Relaxed structures from a DFT study of the etch step (*O)3SiF + HCl(g) → (*O)2SiClF + *OH (HCl breaking the Si-O back bond) on amorphous SiO2 with 4.1 OH per nm²

They can include metastable forms and reference structures, such as a clean host or a free molecule. Learned potentials proposed many of the starting structures, and made any amorphous part.

A slab (ClFH12O59Si29), relaxed in r2SCAN+rVV10 with the first 34 atoms held:
102
Lattice="12.0481 0 0 -0.1842 12.0409 0 0 0 25" pbc="T T F"
H 6.495 8.504 6
H 1.397 2.37 6.221
H 5.891 4.253 6.189
H 11.44 11.547 6.235
O 0.269 11.591 6.618
O 0.771 2.226 6.933
O 8.161 3.645 7.092
H 10.633 4.226 7.212
Si 6.606 3.958 7.436
Si 6.571 8.685 7.449
Si 0.771 0.764 7.654
O 7.192 10.182 7.744
H 2.94 4.14 7.884
Si 9.444 3.98 8.027
O 5.941 2.668 8.148
O 7.549 7.546 8.092
O 5.076 8.57 8.086
O 2.237 0.405 8.21
O 6.488 5.182 8.481
O 9.145 0.083 8.704
O 11.695 0.874 8.784
O 9.067 5.368 8.81
O 3.884 10.753 8.875
O 9.703 2.679 8.951
Si 7.654 6.183 8.968
Si 7.948 10.878 9.001
Si 3.326 0.06 9.347
Si 10.2 1.178 9.301
Si 4.285 9.267 9.312
O 8.806 9.659 9.647
O 2.968 8.441 9.835
O 6.863 11.426 10.101
O 5.329 9.28 10.562
O 2.308 11.819 10.685
Si 3.009 4.294 9.328
O 3.019 5.89 9.44
O 4.473 1.162 9.659
Si 5.358 2.516 9.665
O 4.38 3.746 9.988
O 1.802 3.589 10.149
O 7.331 6.425 10.537
Si 2.855 7.014 10.558
O 6.52 2.623 10.811
O 10.317 1.085 10.905
O 1.407 6.781 11.245
Si 9.202 9.48 11.216
O 11.725 3.248 11.538
O 10.678 10.021 11.506
O 4.143 7.014 11.558
Si 1.294 3.306 11.667
O 9.003 7.972 11.73
Si 7.092 11.477 11.702
O 9.028 3.171 11.773
Si 10.442 2.354 11.917
Si 4.956 8.391 11.905
Si 7.595 2.44 12.008
Si 7.662 7.086 11.97
Si 2.01 0.28 12.144
O 7.905 0.858 12.097
O 8.184 10.371 12.104
O 1.961 1.916 12.215
O 0.324 11.806 12.376
O 6.404 7.99 12.492
O 1.674 4.576 12.627
Si 1.154 6.125 12.712
O 5.837 11.251 12.695
O 3.946 9.231 12.839
Si 11.418 10.597 12.824
O 7.958 6.041 13.16
O 11.675 6.183 13.26
O 2.756 11.6 13.266
O 10.687 1.831 13.411
O 0.214 9.338 13.371
O 7.12 2.788 13.532
O 1.934 7.174 13.689
O 10.355 11.25 13.892
Si 3.342 10.242 13.953
Si 5.932 11.207 14.341
Si 1.135 8.439 14.366
H 8.007 10.362 14.426
Si 10.314 0.712 14.512
Si 8.226 6.369 14.744
Si 7.353 1.797 14.807
Si 11.265 6.477 14.829
O 7.142 10.239 14.836
O 6.21 0.682 14.865
O 8.762 1.024 14.896
O 9.728 6.939 14.903
O 2.261 9.472 14.884
O 4.562 10.627 14.929
H 7.069 8.3 15.142
O 7.136 7.362 15.372
O 0.108 7.735 15.4
O 8.204 4.979 15.598
O 11.601 5.101 15.59
H 7.369 4.515 15.716
O 11.245 0.809 15.818
F 7.132 2.682 16.097
H 11.101 1.558 16.407
H 11.329 4.911 16.494
H 9.167 4.161 16.753
Cl 9.877 3.524 17.671

A slab (ClFH12O59Si29), relaxed in r2SCAN+rVV10 with the first 34 atoms held:
102
Lattice="12.0481 0 0 -0.1842 12.0409 0 0 0 25" pbc="T T F"
H 6.495 8.504 6
H 1.397 2.37 6.221
H 5.891 4.253 6.189
H 11.44 11.547 6.235
O 0.269 11.591 6.618
O 0.771 2.226 6.933
O 8.161 3.645 7.092
H 10.633 4.226 7.212
Si 6.606 3.958 7.436
Si 6.571 8.685 7.449
Si 0.771 0.764 7.654
O 7.192 10.182 7.744
H 2.94 4.14 7.884
Si 9.444 3.98 8.027
O 5.941 2.668 8.148
O 7.549 7.546 8.092
O 5.076 8.57 8.086
O 2.237 0.405 8.21
O 6.488 5.182 8.481
O 9.145 0.083 8.704
O 11.695 0.874 8.784
O 9.067 5.368 8.81
O 3.884 10.753 8.875
O 9.703 2.679 8.951
Si 7.654 6.183 8.968
Si 7.948 10.878 9.001
Si 3.326 0.06 9.347
Si 10.2 1.178 9.301
Si 4.285 9.267 9.312
O 8.806 9.659 9.647
O 2.968 8.441 9.835
O 6.863 11.426 10.101
O 5.329 9.28 10.562
O 2.308 11.819 10.685
Si 3.011 4.296 9.331
O 3.007 5.891 9.458
O 4.473 1.164 9.661
Si 5.361 2.517 9.668
O 4.385 3.75 9.987
O 1.809 3.583 10.153
O 7.313 6.426 10.53
Si 2.846 7.019 10.574
O 6.523 2.621 10.82
O 10.326 1.084 10.903
Si 9.205 9.469 11.212
O 1.407 6.784 11.281
O 11.732 3.253 11.543
O 10.691 9.99 11.489
O 4.139 7.024 11.57
Si 1.301 3.306 11.672
O 8.997 7.96 11.714
Si 7.103 11.477 11.702
O 9.041 3.169 11.775
Si 10.454 2.35 11.917
Si 4.958 8.398 11.91
Si 7.608 2.439 12.009
Si 7.652 7.083 11.961
Si 2.011 0.279 12.144
O 7.924 0.857 12.094
O 8.193 10.368 12.102
O 1.958 1.912 12.22
O 0.33 11.789 12.365
O 6.407 8.001 12.492
O 1.69 4.569 12.637
O 5.854 11.272 12.708
Si 1.167 6.117 12.751
Si 11.436 10.566 12.803
O 3.961 9.247 12.85
O 7.931 6.026 13.14
O 11.705 6.148 13.338
O 0.246 9.317 13.348
O 2.761 11.61 13.269
O 10.71 1.812 13.406
O 7.155 2.778 13.544
O 1.962 7.167 13.717
O 10.361 11.214 13.859
Si 3.352 10.259 13.96
Si 1.158 8.439 14.373
H 7.993 10.293 14.393
Si 5.949 11.216 14.354
Si 10.359 0.672 14.493
Si 8.243 6.389 14.711
Si 7.414 1.786 14.808
O 9.694 7.114 14.754
O 7.14 10.224 14.841
O 6.261 0.686 14.902
O 8.817 1.005 14.913
Si 11.203 6.554 14.862
O 2.274 9.484 14.89
O 4.566 10.662 14.937
H 7.011 8.24 15.177
O 7.098 7.298 15.377
O 0.125 7.756 15.412
O 8.422 5.018 15.556
O 11.325 0.724 15.773
H 7.645 4.536 15.846
O 11.329 5.285 15.844
F 7.266 2.676 16.121
H 10.509 4.856 16.119
H 11.191 1.422 16.425
H 8.867 2.708 17.439
Cl 10.038 2.941 17.916

A slab (ClFH12O59Si29), relaxed in r2SCAN+rVV10 with the first 34 atoms held:
102
Lattice="12.0481 0 0 -0.1842 12.0409 0 0 0 25" pbc="T T F"
H 6.495 8.504 6
H 1.397 2.37 6.221
H 5.891 4.253 6.189
H 11.44 11.547 6.235
O 0.269 11.591 6.618
O 0.771 2.226 6.933
O 8.161 3.645 7.092
H 10.633 4.226 7.212
Si 6.606 3.958 7.436
Si 6.571 8.685 7.449
Si 0.771 0.764 7.654
O 7.192 10.182 7.744
H 2.94 4.14 7.884
Si 9.444 3.98 8.027
O 5.941 2.668 8.148
O 7.549 7.546 8.092
O 5.076 8.57 8.086
O 2.237 0.405 8.21
O 6.488 5.182 8.481
O 9.145 0.083 8.704
O 11.695 0.874 8.784
O 9.067 5.368 8.81
O 3.884 10.753 8.875
O 9.703 2.679 8.951
Si 7.654 6.183 8.968
Si 7.948 10.878 9.001
Si 3.326 0.06 9.347
Si 10.2 1.178 9.301
Si 4.285 9.267 9.312
O 8.806 9.659 9.647
O 2.968 8.441 9.835
O 6.863 11.426 10.101
O 5.329 9.28 10.562
O 2.308 11.819 10.685
Si 3.018 4.298 9.329
O 3.026 5.894 9.458
O 4.472 1.162 9.658
Si 5.362 2.513 9.662
O 4.385 3.745 9.989
O 1.807 3.603 10.153
O 7.301 6.461 10.515
Si 2.855 7.021 10.57
O 6.538 2.61 10.783
O 10.346 1.103 10.903
Si 9.175 9.468 11.222
O 1.409 6.788 11.269
O 11.727 3.29 11.534
O 10.645 10.021 11.509
O 4.133 7.033 11.583
Si 1.294 3.318 11.667
O 8.994 7.96 11.746
Si 7.09 11.505 11.702
O 9.035 3.176 11.77
Si 10.455 2.374 11.917
Si 4.975 8.394 11.92
Si 7.603 2.44 11.992
Si 7.663 7.052 11.966
Si 1.996 0.288 12.134
O 7.963 0.863 12.055
O 8.124 10.335 12.112
O 1.948 1.922 12.21
O 0.313 11.808 12.35
O 6.409 7.947 12.529
O 1.692 4.58 12.643
Si 1.167 6.126 12.734
O 5.833 11.361 12.713
Si 11.394 10.617 12.813
O 4.002 9.257 12.875
O 7.978 5.893 13.022
O 11.703 6.143 13.328
O 2.741 11.612 13.257
O 10.757 1.844 13.4
O 0.208 9.362 13.36
O 7.047 2.782 13.475
O 1.93 7.19 13.715
O 10.325 11.272 13.86
Si 3.36 10.281 13.958
H 7.768 10.136 14.082
Si 1.13 8.477 14.357
Si 5.923 11.346 14.363
Si 10.302 0.744 14.485
Si 8.488 5.703 14.554
O 9.123 4.215 14.68
O 8.757 1.083 14.834
Si 7.374 1.919 14.826
O 7.181 10.398 14.807
Si 11.25 6.511 14.87
O 9.669 6.804 14.851
O 2.272 9.493 14.877
O 4.552 10.736 14.938
O 6.222 0.789 14.951
H 9.846 4.13 15.317
O 0.084 7.786 15.395
O 7.272 5.892 15.597
H 6.883 6.76 15.709
O 11.249 0.946 15.776
O 11.464 5.235 15.86
F 7.23 2.818 16.097
H 0.286 5.012 16.195
H 8.29 10.544 16.201
H 11.049 0.372 16.523
Cl 9.172 10.546 17.17

A slab (ClFH12O59Si29), relaxed in r2SCAN+rVV10 with the first 34 atoms held:
102
Lattice="12.0481 0 0 -0.1842 12.0409 0 0 0 25" pbc="T T F"
H 6.495 8.504 6
H 1.397 2.37 6.221
H 5.891 4.253 6.189
H 11.44 11.547 6.235
O 0.269 11.591 6.618
O 0.771 2.226 6.933
O 8.161 3.645 7.092
H 10.633 4.226 7.212
Si 6.606 3.958 7.436
Si 6.571 8.685 7.449
Si 0.771 0.764 7.654
O 7.192 10.182 7.744
H 2.94 4.14 7.884
Si 9.444 3.98 8.027
O 5.941 2.668 8.148
O 7.549 7.546 8.092
O 5.076 8.57 8.086
O 2.237 0.405 8.21
O 6.488 5.182 8.481
O 9.145 0.083 8.704
O 11.695 0.874 8.784
O 9.067 5.368 8.81
O 3.884 10.753 8.875
O 9.703 2.679 8.951
Si 7.654 6.183 8.968
Si 7.948 10.878 9.001
Si 3.326 0.06 9.347
Si 10.2 1.178 9.301
Si 4.285 9.267 9.312
O 8.806 9.659 9.647
O 2.968 8.441 9.835
O 6.863 11.426 10.101
O 5.329 9.28 10.562
O 2.308 11.819 10.685
Si 3.015 4.301 9.33
O 3.037 5.897 9.46
O 4.472 1.16 9.656
Si 5.357 2.511 9.658
O 4.378 3.74 9.991
O 1.797 3.621 10.156
O 7.309 6.457 10.517
Si 2.861 7.023 10.572
O 6.537 2.607 10.775
O 10.344 1.095 10.902
Si 9.175 9.468 11.222
O 1.411 6.792 11.263
O 11.722 3.284 11.548
O 10.649 10.02 11.503
O 4.131 7.041 11.592
O 9.038 3.175 11.745
Si 1.291 3.323 11.668
O 9.001 7.959 11.746
Si 7.09 11.501 11.706
Si 10.45 2.366 11.915
Si 4.983 8.398 11.926
Si 7.608 2.442 11.973
Si 7.67 7.051 11.97
Si 1.993 0.293 12.131
O 7.958 0.865 12.07
O 8.13 10.34 12.109
O 1.943 1.925 12.196
O 0.307 11.816 12.346
O 6.417 7.947 12.522
O 1.676 4.585 12.65
Si 1.16 6.135 12.726
O 5.834 11.366 12.718
Si 11.399 10.616 12.803
O 4.018 9.266 12.889
O 7.997 5.889 13.021
O 11.688 6.169 13.305
O 0.218 9.365 13.35
O 2.732 11.615 13.255
O 10.725 1.824 13.401
O 7.069 2.81 13.461
O 1.923 7.188 13.719
O 10.333 11.261 13.862
Si 3.363 10.291 13.962
H 7.792 10.117 14.22
Si 1.133 8.483 14.355
Si 5.933 11.345 14.371
Si 10.286 0.715 14.488
Si 8.519 5.638 14.538
O 9.22 4.164 14.598
Si 7.38 1.934 14.798
O 6.203 0.827 14.927
O 8.762 1.113 14.889
Si 11.255 6.515 14.857
O 9.667 6.755 14.889
O 2.275 9.496 14.876
O 7.17 10.451 14.874
O 4.535 10.789 14.943
Cl 3.734 2.974 14.987
H 4.475 1.926 15.132
H 10.021 4.124 15.138
O 0.072 7.797 15.387
O 7.308 5.813 15.585
O 11.225 0.765 15.802
O 11.538 5.216 15.813
H 6.884 5.013 15.905
F 7.197 2.877 16.051
H 0.388 5.029 16.094
H 11.019 1.39 16.498

A slab (FH11O59Si29), relaxed in r2SCAN+rVV10 with the first 34 atoms held:
100
Lattice="12.0481 0 0 -0.1842 12.0409 0 0 0 25" pbc="T T F"
H 6.495 8.504 6
H 1.397 2.37 6.221
H 5.891 4.253 6.189
H 11.44 11.547 6.235
O 0.269 11.591 6.618
O 0.771 2.226 6.933
O 8.161 3.645 7.092
H 10.633 4.226 7.212
Si 6.606 3.958 7.436
Si 6.571 8.685 7.449
Si 0.771 0.764 7.654
O 7.192 10.182 7.744
H 2.94 4.14 7.884
Si 9.444 3.98 8.027
O 5.941 2.668 8.148
O 7.549 7.546 8.092
O 5.076 8.57 8.086
O 2.237 0.405 8.21
O 6.488 5.182 8.481
O 9.145 0.083 8.704
O 11.695 0.874 8.784
O 9.067 5.368 8.81
O 3.884 10.753 8.875
O 9.703 2.679 8.951
Si 7.654 6.183 8.968
Si 7.948 10.878 9.001
Si 3.326 0.06 9.347
Si 10.2 1.178 9.301
Si 4.285 9.267 9.312
O 8.806 9.659 9.647
O 2.968 8.441 9.835
O 6.863 11.426 10.101
O 5.329 9.28 10.562
O 2.308 11.819 10.685
Si 3.017 4.297 9.33
O 3.014 5.892 9.458
O 4.472 1.164 9.66
Si 5.363 2.515 9.668
O 4.39 3.751 9.987
O 1.814 3.583 10.151
O 7.311 6.422 10.531
Si 2.848 7.019 10.573
O 6.524 2.615 10.817
O 10.334 1.09 10.903
Si 9.199 9.466 11.214
O 1.406 6.781 11.275
O 11.731 3.27 11.529
O 10.683 9.989 11.502
O 4.136 7.027 11.573
Si 1.3 3.309 11.666
O 8.995 7.955 11.712
Si 7.103 11.481 11.703
O 9.039 3.177 11.763
Si 10.455 2.365 11.905
Si 4.959 8.399 11.912
Si 7.612 2.436 12.005
Si 7.65 7.078 11.962
Si 2.005 0.277 12.143
O 7.941 0.856 12.082
O 8.183 10.361 12.103
O 1.945 1.911 12.219
O 0.325 11.784 12.368
O 6.407 7.998 12.492
O 1.691 4.569 12.637
Si 1.169 6.118 12.747
O 5.854 11.293 12.713
Si 11.426 10.568 12.815
O 3.968 9.253 12.854
O 7.928 6.023 13.143
O 11.707 6.146 13.337
O 2.755 11.612 13.268
O 10.718 1.837 13.397
O 0.229 9.319 13.372
O 7.157 2.773 13.536
O 1.962 7.173 13.709
O 10.352 11.227 13.868
Si 3.354 10.264 13.962
Si 1.158 8.437 14.378
H 7.986 10.29 14.389
Si 5.951 11.23 14.359
Si 10.362 0.695 14.479
Si 8.25 6.396 14.71
O 9.695 7.141 14.733
Si 7.421 1.805 14.82
O 7.134 10.223 14.838
O 6.276 0.693 14.918
O 8.828 1.024 14.909
Si 11.196 6.557 14.855
O 2.277 9.482 14.889
O 4.563 10.68 14.938
H 7.008 8.236 15.184
O 7.102 7.294 15.383
O 0.137 7.736 15.42
O 8.478 5.036 15.562
O 11.363 0.759 15.74
O 11.252 5.274 15.833
H 7.751 4.478 15.853
H 10.373 4.916 16.026
F 7.264 2.725 16.099
H 11.529 1.601 16.169

A slab (ClFH12O59Si29), relaxed in r2SCAN+rVV10 with the first 34 atoms held:
102
Lattice="12.0481 0 0 -0.1842 12.0409 0 0 0 25" pbc="T T F"
H 6.495 8.504 6
H 1.397 2.37 6.221
H 5.891 4.253 6.189
H 11.44 11.547 6.235
O 0.269 11.591 6.618
O 0.771 2.226 6.933
O 8.161 3.645 7.092
H 10.633 4.226 7.212
Si 6.606 3.958 7.436
Si 6.571 8.685 7.449
Si 0.771 0.764 7.654
O 7.192 10.182 7.744
H 2.94 4.14 7.884
Si 9.444 3.98 8.027
O 5.941 2.668 8.148
O 7.549 7.546 8.092
O 5.076 8.57 8.086
O 2.237 0.405 8.21
O 6.488 5.182 8.481
O 9.145 0.083 8.704
O 11.695 0.874 8.784
O 9.067 5.368 8.81
O 3.884 10.753 8.875
O 9.703 2.679 8.951
Si 7.654 6.183 8.968
Si 7.948 10.878 9.001
Si 3.326 0.06 9.347
Si 10.2 1.178 9.301
Si 4.285 9.267 9.312
O 8.806 9.659 9.647
O 2.968 8.441 9.835
O 6.863 11.426 10.101
O 5.329 9.28 10.562
O 2.308 11.819 10.685
Si 2.948 4.267 9.351
O 2.979 5.866 9.495
Si 5.347 2.514 9.644
O 4.48 1.147 9.655
O 4.315 3.699 9.999
O 1.71 3.59 10.183
O 7.346 6.466 10.53
O 6.602 2.649 10.642
Si 2.863 7.021 10.585
O 10.257 1.041 10.905
Si 9.275 9.533 11.196
O 1.45 6.798 11.346
O 10.825 9.884 11.397
O 4.16 7.044 11.576
Si 1.273 3.254 11.722
Si 7.163 11.556 11.713
O 11.713 3.068 11.784
O 8.999 8.053 11.763
O 9.036 3.144 11.902
Si 4.981 8.411 11.915
Si 10.363 2.202 12.039
Si 7.5 2.57 11.99
Si 7.707 7.107 11.955
Si 2.04 0.283 12.142
O 8.401 10.581 12.054
O 7.737 0.985 12.184
O 2.031 1.905 12.237
O 0.349 11.79 12.289
O 6.435 7.994 12.511
O 1.685 4.53 12.665
Si 11.642 10.423 12.677
Si 1.22 6.085 12.786
O 5.996 11.133 12.763
O 4.05 9.25 12.929
O 8.036 6.034 13.093
O 0.614 9.235 13.074
O 6.678 3.251 13.181
O 2.77 11.603 13.269
O 11.747 6.147 13.357
O 10.414 1.491 13.485
O 2.045 7.055 13.821
H 7.199 3.613 13.92
O 10.684 10.881 13.909
H 6.883 8.915 13.979
Si 3.432 10.315 13.992
Si 1.297 8.432 14.314
Si 6.146 10.923 14.383
Si 10.805 0.346 14.547
Si 8.333 6.055 14.69
O 6.97 9.56 14.703
Si 11.325 6.549 14.898
O 2.37 9.485 14.918
O 4.625 10.849 14.938
O 8.355 4.465 15.035
O 9.744 6.806 14.959
O 7.098 0.097 15.12
O 0.187 0.782 15.176
O 0.107 7.914 15.293
O 7.18 6.784 15.548
O 9.686 0.301 15.716
H 7.214 7.737 15.692
H 0.519 0.3 15.936
H 8.447 4.153 15.939
O 11.631 5.351 15.943
H 0.485 5.073 16.107
Si 8.195 0.304 16.273
Cl 7.814 2.048 17.244
F 7.872 11.202 17.347

A slab (ClFH12O59Si29), relaxed in r2SCAN+rVV10 with the first 34 atoms held:
102
Lattice="12.0481 0 0 -0.1842 12.0409 0 0 0 25" pbc="T T F"
H 6.495 8.504 6
H 1.397 2.37 6.221
H 5.891 4.253 6.189
H 11.44 11.547 6.235
O 0.269 11.591 6.618
O 0.771 2.226 6.933
O 8.161 3.645 7.092
H 10.633 4.226 7.212
Si 6.606 3.958 7.436
Si 6.571 8.685 7.449
Si 0.771 0.764 7.654
O 7.192 10.182 7.744
H 2.94 4.14 7.884
Si 9.444 3.98 8.027
O 5.941 2.668 8.148
O 7.549 7.546 8.092
O 5.076 8.57 8.086
O 2.237 0.405 8.21
O 6.488 5.182 8.481
O 9.145 0.083 8.704
O 11.695 0.874 8.784
O 9.067 5.368 8.81
O 3.884 10.753 8.875
O 9.703 2.679 8.951
Si 7.654 6.183 8.968
Si 7.948 10.878 9.001
Si 3.326 0.06 9.347
Si 10.2 1.178 9.301
Si 4.285 9.267 9.312
O 8.806 9.659 9.647
O 2.968 8.441 9.835
O 6.863 11.426 10.101
O 5.329 9.28 10.562
O 2.308 11.819 10.685
Si 2.953 4.266 9.351
O 2.969 5.865 9.492
Si 5.349 2.515 9.646
O 4.478 1.149 9.657
O 4.324 3.705 9.999
O 1.724 3.577 10.188
O 7.353 6.47 10.523
O 6.603 2.638 10.648
Si 2.862 7.02 10.585
O 10.265 1.037 10.905
Si 9.267 9.528 11.196
O 1.448 6.795 11.347
O 10.809 9.917 11.4
O 4.163 7.033 11.567
Si 1.286 3.245 11.727
Si 7.153 11.563 11.708
O 11.726 3.057 11.783
O 9.006 8.052 11.769
O 9.048 3.146 11.895
Si 4.993 8.397 11.912
Si 10.372 2.201 12.036
Si 7.514 2.569 11.99
Si 7.697 7.113 11.952
O 8.361 10.548 12.076
Si 2.064 0.274 12.155
O 7.773 0.981 12.174
O 2.046 1.898 12.249
O 0.373 11.783 12.333
O 6.437 7.991 12.496
O 1.685 4.526 12.668
Si 11.632 10.428 12.689
Si 1.214 6.08 12.786
O 5.971 11.188 12.76
O 4.033 9.235 12.902
O 8.039 6.022 13.069
O 0.581 9.223 13.085
O 6.698 3.237 13.191
O 2.81 11.599 13.278
O 11.74 6.142 13.357
O 10.421 1.496 13.487
O 2.037 7.051 13.822
H 7.206 3.628 13.923
O 10.644 10.88 13.905
Si 3.444 10.283 13.986
H 7.886 9.687 14.142
Si 1.284 8.422 14.317
Si 6.141 11.012 14.379
Si 10.741 0.34 14.557
Si 8.29 6.119 14.67
O 7.119 9.748 14.727
Si 11.29 6.557 14.887
O 9.717 6.862 14.922
O 2.361 9.477 14.909
O 4.658 10.746 14.95
O 6.95 0.285 15.1
O 8.297 4.547 15.084
O 0.091 0.753 15.266
O 0.098 7.904 15.299
H 7.04 7.861 15.359
O 7.136 6.904 15.467
O 9.552 0.28 15.653
O 11.546 5.355 15.94
H 0.401 0.233 16.009
H 8.412 4.262 15.993
H 0.388 5.037 16.102
Si 8.078 0.417 16.244
Cl 7.843 2.176 17.227
F 7.689 11.337 17.329

A slab (ClFH12O59Si29), relaxed in r2SCAN+rVV10 with the first 34 atoms held:
102
Lattice="12.0481 0 0 -0.1842 12.0409 0 0 0 25" pbc="T T F"
H 6.495 8.504 6
H 1.397 2.37 6.221
H 5.891 4.253 6.189
H 11.44 11.547 6.235
O 0.269 11.591 6.618
O 0.771 2.226 6.933
O 8.161 3.645 7.092
H 10.633 4.226 7.212
Si 6.606 3.958 7.436
Si 6.571 8.685 7.449
Si 0.771 0.764 7.654
O 7.192 10.182 7.744
H 2.94 4.14 7.884
Si 9.444 3.98 8.027
O 5.941 2.668 8.148
O 7.549 7.546 8.092
O 5.076 8.57 8.086
O 2.237 0.405 8.21
O 6.488 5.182 8.481
O 9.145 0.083 8.704
O 11.695 0.874 8.784
O 9.067 5.368 8.81
O 3.884 10.753 8.875
O 9.703 2.679 8.951
Si 7.654 6.183 8.968
Si 7.948 10.878 9.001
Si 3.326 0.06 9.347
Si 10.2 1.178 9.301
Si 4.285 9.267 9.312
O 8.806 9.659 9.647
O 2.968 8.441 9.835
O 6.863 11.426 10.101
O 5.329 9.28 10.562
O 2.308 11.819 10.685
Si 2.939 4.265 9.35
O 2.962 5.865 9.489
Si 5.344 2.52 9.645
O 4.479 1.15 9.658
O 4.307 3.701 9.997
O 1.704 3.583 10.187
O 7.34 6.479 10.522
Si 2.864 7.02 10.581
O 6.587 2.675 10.658
O 10.257 1.036 10.905
Si 9.284 9.538 11.194
O 1.452 6.795 11.348
O 10.842 9.866 11.394
O 4.162 7.035 11.566
Si 1.271 3.243 11.726
Si 7.166 11.545 11.715
O 11.711 3.055 11.803
O 8.99 8.065 11.765
O 9.034 3.132 11.915
Si 7.684 7.134 11.945
Si 4.981 8.406 11.912
Si 10.359 2.187 12.046
Si 7.492 2.57 11.999
O 8.442 10.618 12.041
Si 2.051 0.272 12.149
O 7.705 0.985 12.186
O 2.03 1.896 12.243
O 0.365 11.767 12.305
O 6.419 7.992 12.515
O 1.68 4.521 12.671
Si 11.648 10.402 12.682
Si 1.229 6.08 12.784
O 6.021 11.081 12.77
O 4.014 9.236 12.902
O 8.027 6.027 13.056
O 0.607 9.205 13.093
O 6.696 3.259 13.21
O 2.788 11.605 13.28
O 11.753 6.146 13.358
O 10.402 1.475 13.494
O 2.058 7.037 13.826
O 10.689 10.858 13.912
H 7.222 3.542 13.971
Si 3.445 10.3 13.985
Si 1.314 8.415 14.324
Si 6.181 10.914 14.397
Si 10.777 0.316 14.553
Si 8.361 6.099 14.628
H 6.913 8.762 14.701
Si 11.306 6.57 14.879
O 9.736 6.909 14.915
O 2.378 9.478 14.921
O 7.121 9.694 14.851
O 4.654 10.78 14.932
O 7.054 0.175 15.076
O 8.451 4.562 15.143
O 0.147 0.771 15.205
O 7.125 6.909 15.317
O 0.141 7.878 15.322
H 9.22 4.269 15.641
O 9.643 0.254 15.701
H 0.524 0.225 15.897
O 11.469 5.319 15.907
H 0.265 4.87 15.99
Si 8.145 0.355 16.243
H 7.176 7.086 16.259
Cl 7.851 2.149 17.137
F 7.765 11.309 17.365

A slab (ClFH12O59Si29), relaxed in r2SCAN+rVV10 with the first 34 atoms held:
102
Lattice="12.0481 0 0 -0.1842 12.0409 0 0 0 25" pbc="T T F"
H 6.495 8.504 6
H 1.397 2.37 6.221
H 5.891 4.253 6.189
H 11.44 11.547 6.236
O 0.269 11.59 6.618
O 0.771 2.226 6.933
O 8.161 3.645 7.092
H 10.634 4.226 7.212
Si 6.606 3.958 7.436
Si 6.571 8.685 7.449
Si 0.771 0.764 7.654
O 7.192 10.182 7.744
H 2.94 4.14 7.884
Si 9.444 3.98 8.027
O 5.941 2.668 8.148
O 7.549 7.546 8.092
O 5.076 8.57 8.086
O 2.237 0.405 8.21
O 6.488 5.182 8.481
O 9.145 0.083 8.704
O 11.695 0.874 8.784
O 9.067 5.368 8.81
O 3.884 10.753 8.875
O 9.703 2.679 8.951
Si 7.654 6.183 8.968
Si 7.948 10.878 9
Si 3.326 0.06 9.346
Si 10.2 1.178 9.301
Si 4.285 9.267 9.312
O 8.806 9.659 9.647
O 2.968 8.441 9.835
O 6.863 11.426 10.101
O 5.329 9.28 10.562
O 2.308 11.819 10.685
Si 2.949 4.267 9.35
O 2.978 5.866 9.497
Si 5.345 2.514 9.643
O 4.479 1.148 9.655
O 4.316 3.7 10
O 1.712 3.583 10.178
O 7.348 6.463 10.531
O 6.601 2.646 10.638
Si 2.861 7.022 10.588
O 10.257 1.045 10.905
Si 9.272 9.532 11.197
O 1.448 6.797 11.347
O 10.821 9.885 11.406
O 4.158 7.046 11.579
Si 1.273 3.254 11.717
Si 7.163 11.559 11.713
O 11.711 3.076 11.778
O 8.999 8.052 11.764
O 9.032 3.153 11.891
Si 4.98 8.413 11.916
Si 10.359 2.213 12.033
Si 7.499 2.571 11.984
Si 7.708 7.105 11.956
Si 2.039 0.279 12.143
O 8.396 10.578 12.056
O 7.744 0.987 12.181
O 2.023 1.904 12.242
O 0.347 11.79 12.283
O 6.435 7.991 12.511
O 1.687 4.528 12.66
Si 11.635 10.43 12.686
Si 1.218 6.081 12.787
O 5.995 11.141 12.762
O 4.056 9.254 12.933
O 8.04 6.036 13.098
O 0.6 9.239 13.092
O 6.674 3.251 13.174
O 11.737 6.14 13.345
O 2.769 11.601 13.267
O 10.407 1.519 13.487
O 2.034 7.058 13.821
H 7.19 3.62 13.912
O 10.677 10.904 13.912
H 6.879 8.922 13.963
Si 3.43 10.317 13.998
Si 1.294 8.436 14.323
Si 6.144 10.926 14.382
Si 10.806 0.363 14.545
Si 8.332 6.049 14.696
O 6.965 9.559 14.695
Si 11.347 6.536 14.89
O 2.379 9.475 14.921
O 4.625 10.855 14.939
O 8.323 4.459 15.049
O 9.762 6.761 14.971
O 7.1 0.097 15.118
O 0.22 0.644 15.184
O 0.105 7.909 15.305
H 0.408 1.515 15.539
O 7.196 6.796 15.559
O 9.682 0.376 15.709
H 7.217 7.755 15.67
O 11.793 5.322 15.876
H 8.32 4.152 15.959
Si 8.195 0.321 16.27
H 0.311 5.543 16.617
Cl 7.765 2.045 17.262
F 7.905 11.206 17.332
